Relaxed surfaces of PdPt3Pb4 (P63/mmc)

Miller indices refer to the conventional cell with roughly a = 8.6 Å, c = 5.5 Å. A slab's termination, or an adsorbate's site, needn't be the most stable one. Unless it was free, the lattice is the bulk crystal's, which may come from another functional.

A (10-10) slab (16 Pb, 4 Pd and 12 Pt atoms), relaxed in r2SCAN with the first 12 atoms held:
32
Lattice="5.5284 0 0 0 8.6206 0 0 0 28.113" pbc="T T F"
Pt 0 2.155 12.181
Pt 2.764 2.155 12.181
Pt 0 6.465 12.181
Pt 2.764 6.465 12.181
Pb 1.382 0 13.437
Pb 1.382 4.31 13.425
Pb 4.146 2.145 14.676
Pb 4.146 6.476 14.676
Pd 0 0 15.914
Pd 2.764 0 15.914
Pt 0 4.31 15.914
Pt 2.764 4.31 15.914
Pb 4.146 2.111 7.306
Pb 4.146 6.51 7.306
Pt 0.021 0 8.535
Pt 2.743 0 8.535
Pd 2.774 4.31 8.49
Pd 5.519 4.31 8.49
Pb 1.382 2.191 9.663
Pb 1.382 6.429 9.663
Pb 4.146 4.31 10.932
Pb 4.146 0 10.959
Pb 1.382 2.14 17.134
Pb 1.382 6.481 17.134
Pb 4.146 0 18.41
Pb 4.146 4.31 18.414
Pt 2.775 2.152 19.563
Pt 5.517 2.152 19.563
Pt 2.775 6.469 19.563
Pt 5.517 6.469 19.563
Pb 1.382 0 20.812
Pb 1.382 4.31 20.807

A (11-20) slab (24 Pb, 6 Pd and 18 Pt atoms), relaxed in r2SCAN with the first 24 atoms held:
48
Lattice="5.5284 0 0 0 14.9313 0 0 0 27.3509" pbc="T T F"
Pt 0 0 11.52
Pt 2.764 0 11.52
Pb 4.146 2.489 11.52
Pb 1.382 4.989 11.52
Pd 0 7.466 11.52
Pd 2.764 7.466 11.52
Pb 4.146 9.942 11.52
Pb 1.382 12.443 11.52
Pb 1.382 1.238 13.686
Pt 0 3.733 13.675
Pt 2.764 3.733 13.675
Pb 4.146 6.227 13.665
Pb 1.382 8.704 13.665
Pt 0 11.198 13.675
Pt 2.764 11.198 13.675
Pb 4.146 13.693 13.686
Pd 0 0 15.831
Pd 2.764 0 15.831
Pb 4.146 2.477 15.831
Pb 1.382 4.977 15.831
Pt 0 7.466 15.831
Pt 2.764 7.466 15.831
Pb 4.146 9.954 15.831
Pb 1.382 12.455 15.831
Pd 0 0 7.374
Pd 2.764 0 7.374
Pb 4.146 2.442 7.361
Pb 1.382 12.489 7.361
Pb 1.382 1.254 9.371
Pt 0.024 3.711 9.415
Pt 2.74 3.711 9.415
Pb 4.146 6.157 9.351
Pb 1.382 8.774 9.351
Pt 2.789 11.22 9.415
Pt 5.504 11.22 9.415
Pb 4.146 13.677 9.371
Pb 1.382 1.264 17.934
Pt 0.021 3.708 17.938
Pt 2.743 3.708 17.938
Pt 2.786 11.223 17.938
Pt 5.507 11.223 17.938
Pb 4.146 13.668 17.934
Pb 4.146 6.181 18.014
Pb 1.382 8.75 18.014
Pt 0 0 19.931
Pt 2.764 0 19.931
Pb 4.146 2.448 20.036
Pb 1.382 12.483 20.036

A (21-30) slab (32 Pb, 8 Pd and 24 Pt atoms), relaxed in r2SCAN with the first 28 atoms held:
64
Lattice="5.5284 0 0 0 22.8079 0 0 0 25.248" pbc="T T F"
Pt 0 0.815 10.502
Pt 2.764 0.815 10.502
Pt 0 12.219 10.502
Pt 2.764 12.219 10.502
Pb 1.382 9.767 10.963
Pb 1.382 21.179 10.972
Pb 4.146 7.335 11.431
Pb 4.146 18.723 11.445
Pt 0 4.887 11.913
Pt 2.764 4.887 11.913
Pd 0 16.291 11.913
Pd 2.764 16.291 11.913
Pb 1.382 2.44 12.394
Pb 1.382 13.859 12.381
Pb 4.146 0.008 12.863
Pb 4.146 11.404 12.853
Pt 0 8.96 13.324
Pt 2.764 8.96 13.324
Pt 0 20.364 13.324
Pt 2.764 20.364 13.324
Pb 1.382 6.517 13.794
Pb 1.382 17.913 13.785
Pb 4.146 4.061 14.267
Pb 4.146 15.481 14.253
Pd 0 1.629 14.735
Pd 2.764 1.629 14.735
Pt 0 13.033 14.735
Pt 2.764 13.033 14.735
Pb 4.146 6.471 7.319
Pb 4.146 17.894 7.314
Pt 0.002 4.136 7.906
Pt 2.762 4.136 7.906
Pt 2.766 15.515 7.891
Pt 5.526 15.515 7.891
Pb 1.382 1.697 8.144
Pb 1.382 13.084 8.137
Pb 4.146 10.579 8.602
Pb 4.146 21.941 8.591
Pd 2.768 8.163 9.136
Pd 5.524 8.163 9.136
Pt 0.021 19.536 9.151
Pt 2.743 19.536 9.151
Pb 1.382 5.788 9.605
Pb 1.382 17.128 9.618
Pb 4.146 3.238 10.086
Pb 4.146 14.653 10.094
Pb 1.382 10.6 15.199
Pb 1.382 22.041 15.156
Pb 4.146 19.517 15.636
Pb 4.146 8.151 15.66
Pt 2.792 5.72 16.084
Pt 5.5 5.72 16.084
Pt 2.784 17.109 16.084
Pt 5.509 17.109 16.084
Pb 1.382 3.349 16.628
Pb 1.382 14.719 16.646
Pb 4.146 0.74 17.094
Pb 4.146 12.154 17.054
Pt 0.008 21.145 17.346
Pt 2.756 21.145 17.346
Pd 0.005 9.739 17.402
Pd 2.76 9.739 17.402
Pb 1.382 7.346 17.888
Pb 1.382 18.755 17.925

A (30-31) slab (40 Pb, 10 Pd and 30 Pt atoms), relaxed in r2SCAN with the first 28 atoms held:
80
Lattice="8.6206 0 0 4.3103 18.188 0 0 0 26.9008" pbc="T T F"
Pt 2.155 0.988 11.748
Pt 6.465 0.988 11.748
Pt 4.31 10.082 11.748
Pd 8.621 10.082 11.748
Pb 6.476 14.372 12.321
Pb 10.765 14.372 12.321
Pb 4.31 17.405 12.316
Pb 8.621 17.4 12.327
Pt 2.155 3.509 12.883
Pt 6.465 3.509 12.883
Pt 4.31 12.603 12.883
Pd 8.621 12.603 12.883
Pb 8.621 7.806 13.44
Pb 6.476 10.834 13.445
Pb 10.765 10.834 13.445
Pb 4.31 7.801 13.45
Pt 2.155 6.03 14.018
Pt 6.465 6.03 14.018
Pt 4.31 15.124 14.018
Pd 8.621 15.124 14.018
Pb 2.165 1.225 14.59
Pb 6.455 1.225 14.59
Pb 4.31 4.254 14.596
Pb 8.621 4.259 14.585
Pt 2.155 8.55 15.152
Pt 6.465 8.55 15.152
Pt 4.31 17.644 15.152
Pd 8.621 17.644 15.152
Pd 4.299 18.13 7.614
Pb 2.18 4.267 7.907
Pb 6.435 4.265 7.911
Pd 8.617 2.51 8.444
Pt 4.304 2.504 8.542
Pt 10.753 11.593 8.834
Pb 4.273 15.748 8.827
Pb 8.639 15.775 8.834
Pb 2.24 0.73 8.881
Pb 6.367 0.733 8.887
Pd 8.617 5.024 9.528
Pt 4.313 5.064 9.573
Pt 6.444 14.135 9.601
Pt 10.76 14.102 9.614
Pb 2.175 9.156 9.889
Pb 6.444 9.188 9.984
Pb 4.46 12.271 10.025
Pb 8.461 12.316 10.043
Pt 6.501 16.681 10.578
Pt 10.752 16.67 10.59
Pt 4.304 7.518 10.668
Pd 8.636 7.553 10.675
Pb 8.617 2.733 11.175
Pb 2.113 5.775 11.175
Pb 6.511 5.813 11.169
Pb 4.311 2.772 11.268
Pb 6.475 15.868 15.633
Pb 4.3 12.82 15.714
Pb 8.621 12.867 15.704
Pb 10.765 15.912 15.685
Pt 6.476 11.097 16.226
Pt 10.758 11.1 16.208
Pd 4.286 1.97 16.325
Pt 8.63 1.964 16.301
Pb 2.298 6.302 16.851
Pb 6.327 6.358 16.86
Pb 4.299 9.446 16.955
Pb 8.627 9.466 17.001
Pd 4.34 4.507 17.341
Pt 8.611 4.512 17.309
Pt 6.459 13.567 17.327
Pt 10.769 13.587 17.32
Pb 2.123 2.866 18.028
Pb 4.456 17.92 18.016
Pb 8.463 17.923 18.013
Pb 6.495 2.847 18.073
Pt 8.638 7.028 18.073
Pt 6.466 16.087 18.376
Pt 10.754 16.119 18.409
Pb 4.282 14.35 19.013
Pb 8.632 14.337 19.026
Pt 6.453 0.438 19.224

A (10-10) slab (16 Pb, 4 Pd and 12 Pt atoms), relaxed in RPBE with the first 16 atoms held:
32
Lattice="5.61 0 0 0 8.8342 0 0 0 28.4492" pbc="T T F"
Pb 4.208 2.149 6.04
Pb 4.208 6.685 6.04
Pd 2.815 4.417 7.243
Pd 5.601 4.417 7.243
Pt 0.028 0 7.283
Pt 2.777 0 7.283
Pb 1.403 2.242 8.481
Pb 1.403 6.592 8.481
Pb 4.208 0 9.782
Pb 4.208 4.417 9.776
Pt 0 2.209 11.057
Pt 2.805 2.209 11.057
Pt 0 6.626 11.057
Pt 2.805 6.626 11.057
Pb 1.403 0 12.339
Pb 1.403 4.417 12.332
Pb 4.208 2.2 13.577
Pb 4.208 6.634 13.577
Pd 2.811 0 14.872
Pd 5.604 0 14.872
Pt 2.808 4.417 14.865
Pt 5.607 4.417 14.865
Pb 1.403 2.2 16.128
Pb 1.403 6.634 16.128
Pb 4.208 0 17.43
Pb 4.208 4.417 17.421
Pt 2.82 2.208 18.624
Pt 5.595 2.208 18.624
Pt 2.82 6.626 18.624
Pt 5.595 6.626 18.624
Pb 1.403 0 19.878
Pb 1.403 4.417 19.883

A (10-10) slab with H added as an adsorbate (1 H, 32 Pb, 8 Pd and 24 Pt atoms), relaxed in RPBE with the first 32 atoms held:
65
Lattice="5.61 8.8342 0 -5.61 8.8342 0 0 0 28.4492" pbc="T T F"
Pb 1.403 4.417 6.048
Pb -4.208 8.834 6.048
Pb 1.403 8.834 6.048
Pb 1.403 13.251 6.048
Pt -0.016 2.206 7.302
Pt -2.789 6.628 7.302
Pt -0.016 6.628 7.302
Pt 2.821 6.628 7.302
Pt -2.789 11.04 7.302
Pt -0.016 11.04 7.302
Pt 2.821 11.04 7.302
Pt -0.016 15.462 7.302
Pb -1.403 4.417 8.509
Pb -1.403 8.834 8.508
Pb 4.208 8.834 8.508
Pb -1.403 13.251 8.509
Pb -4.208 6.631 9.795
Pb 1.403 6.631 9.795
Pb -4.208 11.037 9.795
Pb 1.403 11.037 9.795
Pd 0 0 11.067
Pt -2.805 4.417 11.067
Pt 0 4.417 11.067
Pt 2.805 4.417 11.067
Pd -2.805 8.834 11.067
Pd 0 8.834 11.067
Pd 2.805 8.834 11.067
Pt 0 13.251 11.067
Pb -1.403 6.631 12.339
Pb 4.208 6.631 12.339
Pb -1.403 11.037 12.339
Pb 4.208 11.037 12.339
Pb 1.403 4.417 13.605
Pb -4.208 8.834 13.588
Pb 1.403 8.834 13.605
Pb 1.403 13.252 13.605
Pt 0.007 2.2 14.863
Pt -2.812 6.634 14.863
Pt 0 6.633 14.871
Pt 2.805 6.633 14.871
Pt -2.812 11.035 14.863
Pt 0 11.035 14.871
Pt 2.805 11.035 14.871
Pt 0.007 15.468 14.863
Pb -1.403 4.417 16.17
Pb -1.43 8.834 16.165
Pb 4.235 8.834 16.165
Pb -1.403 13.251 16.17
Pb 1.403 6.571 17.441
Pb 1.403 11.097 17.441
Pb -4.208 6.632 17.459
Pb -4.208 11.037 17.459
Pt 0.028 8.834 18.633
Pt 2.777 8.834 18.633
Pd -0.001 4.375 18.707
Pd -2.804 4.459 18.707
Pd -2.804 13.209 18.707
Pd -0.001 13.293 18.707
Pt -2.783 8.834 18.849
Pt 5.588 8.834 18.849
Pb -1.3 6.643 19.917
Pb 4.105 6.643 19.917
H -4.208 8.834 19.864
Pb -1.3 11.025 19.917
Pb 4.105 11.025 19.917

A (10-10) slab with H added as an adsorbate (1 H, 32 Pb, 8 Pd and 24 Pt atoms), relaxed in RPBE with the first 32 atoms held:
65
Lattice="5.61 8.8342 0 -5.61 8.8342 0 0 0 28.4492" pbc="T T F"
Pb -1.403 6.685 6.04
Pb 4.208 6.685 6.04
Pb -1.403 10.983 6.04
Pb 4.208 10.983 6.04
Pd -2.795 4.417 7.243
Pd -0.01 4.417 7.243
Pd -2.795 13.251 7.243
Pd -0.01 13.251 7.243
Pt -5.582 8.834 7.283
Pt -2.833 8.834 7.283
Pt 0.028 8.834 7.283
Pt 2.777 8.834 7.283
Pb 1.403 2.242 8.481
Pb 1.403 6.592 8.481
Pb 1.403 11.077 8.481
Pb 1.403 15.426 8.481
Pb -1.403 4.417 9.776
Pb -1.403 8.834 9.782
Pb 4.208 8.834 9.782
Pb -1.403 13.251 9.776
Pt 0 2.209 11.057
Pt -2.805 6.626 11.057
Pt 0 6.626 11.057
Pt 2.805 6.626 11.057
Pt -2.805 11.043 11.057
Pt 0 11.043 11.057
Pt 2.805 11.043 11.057
Pt 0 15.46 11.057
Pb 1.403 4.417 12.332
Pb -4.208 8.834 12.339
Pb 1.403 8.834 12.339
Pb 1.403 13.251 12.332
Pb -1.403 6.63 13.58
Pb 4.208 6.631 13.591
Pb -1.403 11.042 13.587
Pb 4.208 11.04 13.587
Pt -2.801 4.416 14.868
Pt -0.004 4.416 14.868
Pt 2.803 4.424 14.877
Pd -2.797 8.834 14.868
Pd -0.008 8.834 14.868
Pd 2.807 8.834 14.875
Pd 5.608 8.834 14.875
Pt 0.002 13.258 14.877
Pb -4.178 6.638 16.146
Pb 1.373 6.638 16.146
Pb -4.205 11.034 16.144
Pb 1.4 11.034 16.144
Pb -1.403 4.451 17.434
Pb -1.403 8.81 17.441
Pb 4.208 8.853 17.418
Pb -1.403 13.25 17.42
Pt -0.023 2.241 18.648
Pt 2.814 6.639 18.614
Pt -2.781 11.018 18.65
Pt -0.024 11.018 18.65
Pt 2.828 11.075 18.648
Pt -0.009 15.473 18.614
Pt -2.836 6.638 18.824
Pt 0.031 6.638 18.824
H -1.403 6.634 19.833
Pb 1.48 4.388 19.905
Pb -4.284 8.88 19.908
Pb 1.479 8.88 19.908
Pb 1.325 13.223 19.905

A (10-10) slab with H added as an adsorbate (1 H, 32 Pb, 8 Pd and 24 Pt atoms), relaxed in RPBE with the first 32 atoms held:
65
Lattice="5.61 8.8342 0 -5.61 8.8342 0 0 0 28.4492" pbc="T T F"
Pb 1.403 4.417 6.048
Pb -4.208 8.834 6.048
Pb 1.403 8.834 6.048
Pb 1.403 13.251 6.048
Pt -0.016 2.206 7.302
Pt -2.789 6.628 7.302
Pt -0.016 6.628 7.302
Pt 2.821 6.628 7.302
Pt -2.789 11.04 7.302
Pt -0.016 11.04 7.302
Pt 2.821 11.04 7.302
Pt -0.016 15.462 7.302
Pb -1.403 4.417 8.509
Pb -1.403 8.834 8.508
Pb 4.208 8.834 8.508
Pb -1.403 13.251 8.509
Pb -4.208 6.631 9.795
Pb 1.403 6.631 9.795
Pb -4.208 11.037 9.795
Pb 1.403 11.037 9.795
Pd 0 0 11.067
Pt -2.805 4.417 11.067
Pt 0 4.417 11.067
Pt 2.805 4.417 11.067
Pd -2.805 8.834 11.067
Pd 0 8.834 11.067
Pd 2.805 8.834 11.067
Pt 0 13.251 11.067
Pb -1.403 6.631 12.339
Pb 4.208 6.631 12.339
Pb -1.403 11.037 12.339
Pb 4.208 11.037 12.339
Pb 1.403 4.417 13.596
Pb -4.208 8.831 13.598
Pb 1.403 8.838 13.598
Pb 1.403 13.251 13.611
Pt 0.005 2.206 14.86
Pt -2.804 6.629 14.874
Pt 0.005 6.628 14.86
Pt 2.8 6.628 14.86
Pt -2.81 11.04 14.86
Pt -0.001 11.04 14.874
Pt 2.806 11.04 14.874
Pt -0.001 15.463 14.874
Pb -1.379 4.417 16.184
Pb -1.403 8.834 16.162
Pb 4.208 8.834 16.162
Pb -1.426 13.251 16.184
Pb 1.403 11.065 17.444
Pb 1.403 15.437 17.444
Pb 1.403 2.251 17.452
Pb 1.403 6.583 17.452
Pd -2.795 4.417 18.678
Pt 0.036 8.81 18.678
Pt 2.77 8.81 18.678
Pt -5.575 8.858 18.678
Pt -2.841 8.858 18.678
Pd -0.01 13.251 18.678
Pd -0.014 4.417 18.869
Pd -2.791 13.251 18.869
H 1.403 4.417 19.882
Pb -1.454 6.693 19.903
Pb -1.351 10.976 19.903
Pb 4.156 10.976 19.903
Pb -1.351 15.527 19.903

A (10-10) slab with S added as an adsorbate (32 Pb, 8 Pd, 24 Pt and 1 S atoms), relaxed in RPBE with the first 32 atoms held:
65
Lattice="5.61 8.8342 0 -5.61 8.8342 0 0 0 28.4492" pbc="T T F"
Pb -1.403 6.685 6.04
Pb 4.208 6.685 6.04
Pb -1.403 10.983 6.04
Pb 4.208 10.983 6.04
Pd -2.795 4.417 7.243
Pd -0.01 4.417 7.243
Pd -2.795 13.251 7.243
Pd -0.01 13.251 7.243
Pt -5.582 8.834 7.283
Pt -2.833 8.834 7.283
Pt 0.028 8.834 7.283
Pt 2.777 8.834 7.283
Pb 1.403 2.242 8.481
Pb 1.403 6.592 8.481
Pb 1.403 11.077 8.481
Pb 1.403 15.426 8.481
Pb -1.403 4.417 9.776
Pb -1.403 8.834 9.782
Pb 4.208 8.834 9.782
Pb -1.403 13.251 9.776
Pt 0 2.209 11.057
Pt -2.805 6.626 11.057
Pt 0 6.626 11.057
Pt 2.805 6.626 11.057
Pt -2.805 11.043 11.057
Pt 0 11.043 11.057
Pt 2.805 11.043 11.057
Pt 0 15.46 11.057
Pb 1.403 4.417 12.332
Pb -4.208 8.834 12.339
Pb 1.403 8.834 12.339
Pb 1.403 13.251 12.332
Pb -1.403 6.624 13.587
Pb 4.208 6.626 13.598
Pb 4.208 11.016 13.593
Pb -1.403 11.064 13.597
Pt -2.801 4.413 14.848
Pt -0.004 4.413 14.848
Pt 2.794 4.441 14.896
Pd -2.792 8.824 14.855
Pd -0.013 8.824 14.855
Pd 2.798 8.811 14.883
Pt 0.011 13.275 14.896
Pd 0.007 17.645 14.883
Pb -4.205 11.026 16.123
Pb 1.4 11.026 16.123
Pb -4.172 6.636 16.205
Pb 1.367 6.636 16.205
Pb -1.403 4.443 17.414
Pb -1.403 8.767 17.434
Pb 4.208 8.859 17.414
Pb -1.403 13.213 17.429
Pt -0.016 2.263 18.634
Pt -2.788 10.959 18.622
Pt -0.017 10.959 18.622
Pt 2.821 11.097 18.634
Pt 2.857 6.625 18.662
Pt -0.052 15.459 18.662
Pt -2.882 6.634 18.824
Pt 0.077 6.634 18.824
Pb -4.347 8.885 19.944
Pb 1.542 8.885 19.944
Pb 1.527 4.348 19.97
Pb 1.278 13.182 19.97
S -1.403 6.339 20.589

A (10-10) slab with S added as an adsorbate (32 Pb, 8 Pd, 24 Pt and 1 S atoms), relaxed in RPBE with the first 32 atoms held:
65
Lattice="5.61 8.8342 0 -5.61 8.8342 0 0 0 28.4492" pbc="T T F"
Pb 1.403 4.417 6.048
Pb -4.208 8.834 6.048
Pb 1.403 8.834 6.048
Pb 1.403 13.251 6.048
Pt -0.016 2.206 7.302
Pt -2.789 6.628 7.302
Pt -0.016 6.628 7.302
Pt 2.821 6.628 7.302
Pt -2.789 11.04 7.302
Pt -0.016 11.04 7.302
Pt 2.821 11.04 7.302
Pt -0.016 15.462 7.302
Pb -1.403 4.417 8.509
Pb -1.403 8.834 8.508
Pb 4.208 8.834 8.508
Pb -1.403 13.251 8.509
Pb -4.208 6.631 9.795
Pb 1.403 6.631 9.795
Pb -4.208 11.037 9.795
Pb 1.403 11.037 9.795
Pd 0 0 11.067
Pt -2.805 4.417 11.067
Pt 0 4.417 11.067
Pt 2.805 4.417 11.067
Pd -2.805 8.834 11.067
Pd 0 8.834 11.067
Pd 2.805 8.834 11.067
Pt 0 13.251 11.067
Pb -1.403 6.631 12.339
Pb 4.208 6.631 12.339
Pb -1.403 11.037 12.339
Pb 4.208 11.037 12.339
Pb 1.403 4.452 13.615
Pb -4.208 8.834 13.591
Pb 1.403 8.834 13.607
Pb 1.403 13.217 13.615
Pt 0.011 2.198 14.844
Pt -2.816 6.637 14.844
Pt -2.816 11.032 14.844
Pt 0.011 15.471 14.844
Pt -0.013 6.662 14.885
Pt 2.818 6.662 14.885
Pt -0.013 11.006 14.885
Pt 2.818 11.006 14.885
Pb -1.403 4.417 16.151
Pb -1.435 8.834 16.216
Pb 4.24 8.834 16.216
Pb -1.403 13.251 16.151
Pb -4.208 6.646 17.445
Pb 1.403 6.554 17.432
Pb -4.208 11.022 17.445
Pb 1.403 11.115 17.432
Pd -0.006 4.341 18.686
Pd -2.799 4.493 18.686
Pt 0.066 8.834 18.676
Pt 2.739 8.834 18.676
Pd -2.799 13.175 18.686
Pd -0.006 13.327 18.686
Pt -2.73 8.834 18.834
Pt 5.535 8.834 18.834
Pb -1.232 6.62 19.96
Pb 4.037 6.62 19.96
Pb -1.232 11.048 19.96
Pb 4.037 11.048 19.96
S -4.208 8.834 20.621

A (10-10) slab with S added as an adsorbate (32 Pb, 8 Pd, 24 Pt and 1 S atoms), relaxed in RPBE with the first 32 atoms held:
65
Lattice="5.61 8.8342 0 -5.61 8.8342 0 0 0 28.4492" pbc="T T F"
Pb 1.403 4.417 6.048
Pb -4.208 8.834 6.048
Pb 1.403 8.834 6.048
Pb 1.403 13.251 6.048
Pt -0.016 2.206 7.302
Pt -2.789 6.628 7.302
Pt -0.016 6.628 7.302
Pt 2.821 6.628 7.302
Pt -2.789 11.04 7.302
Pt -0.016 11.04 7.302
Pt 2.821 11.04 7.302
Pt -0.016 15.462 7.302
Pb -1.403 4.417 8.509
Pb -1.403 8.834 8.508
Pb 4.208 8.834 8.508
Pb -1.403 13.251 8.509
Pb -4.208 6.631 9.795
Pb 1.403 6.631 9.795
Pb -4.208 11.037 9.795
Pb 1.403 11.037 9.795
Pd 0 0 11.067
Pt -2.805 4.417 11.067
Pt 0 4.417 11.067
Pt 2.805 4.417 11.067
Pd -2.805 8.834 11.067
Pd 0 8.834 11.067
Pd 2.805 8.834 11.067
Pt 0 13.251 11.067
Pb -1.403 6.631 12.339
Pb 4.208 6.631 12.339
Pb -1.403 11.037 12.339
Pb 4.208 11.037 12.339
Pb 1.394 4.421 13.611
Pb -4.208 8.846 13.604
Pb 1.412 8.791 13.603
Pb 1.405 13.253 13.598
Pt -2.801 6.616 14.839
Pt 0.018 11.032 14.834
Pt 2.795 11.037 14.844
Pt -0.001 15.437 14.841
Pt -0.007 2.221 14.885
Pt -0.003 6.613 14.909
Pt 2.809 6.6 14.905
Pt -2.805 11.056 14.872
Pb -1.393 8.845 16.133
Pb 4.211 8.834 16.134
Pb -1.433 4.418 16.233
Pb -1.41 13.231 16.196
Pb -4.212 6.643 17.414
Pb 1.445 11.097 17.434
Pb 1.407 2.26 17.451
Pb 1.416 6.637 17.486
Pt -5.585 8.841 18.648
Pt -2.815 8.821 18.642
Pt 0.037 8.919 18.641
Pt 2.807 8.902 18.638
Pd -0.014 4.449 18.722
Pd 2.773 4.451 18.745
Pd -0.063 13.177 18.708
Pd -2.808 4.481 18.89
Pb -1.333 2.176 19.917
Pb -1.507 10.985 19.933
Pb -1.345 6.748 20.007
Pb -1.285 15.533 20.08
S 1.214 13.963 20.537
